Relaxed crystal structures

MnFeAl4 (Cmmm), no spin, relaxed in r2SCAN:
{"group": "Cmmm", "cell": {"a": 8.558, "b": 4.226, "c": 4.22}, "sites": [["Mn", "2a", 0, 0, 0], ["Fe", "2c", 0.5, 0, 0.5], ["Al", "4g", 0.3482, 0, 0], ["Al", "4h", 0.1503, 0, 0.5]]}

MnFeAl4 (Cmmm), relaxed in r2SCAN:
{"group": "Cmmm", "cell": {"a": 8.61, "b": 4.369, "c": 4.365}, "sites": [["Mn", "2a", 0, 0, 0], ["Fe", "2c", 0.5, 0, 0.5], ["Al", "4g", 0.3425, 0, 0], ["Al", "4h", 0.158, 0, 0.5]]}

LaMnGe2 (P21/m), relaxed in r2SCAN:
{"group": "P2_1/m", "cell": {"a": 4.57, "b": 4.424, "c": 8.746, "beta": 104.34}, "sites": [["La", "2e", 0.0999, 0.25, 0.2091], ["Mn", "2e", 0.3422, 0.25, 0.6284], ["Ge", "2e", 0.465, 0.25, 0.9217], ["Ge", "2e", 0.7794, 0.25, 0.5064]]}
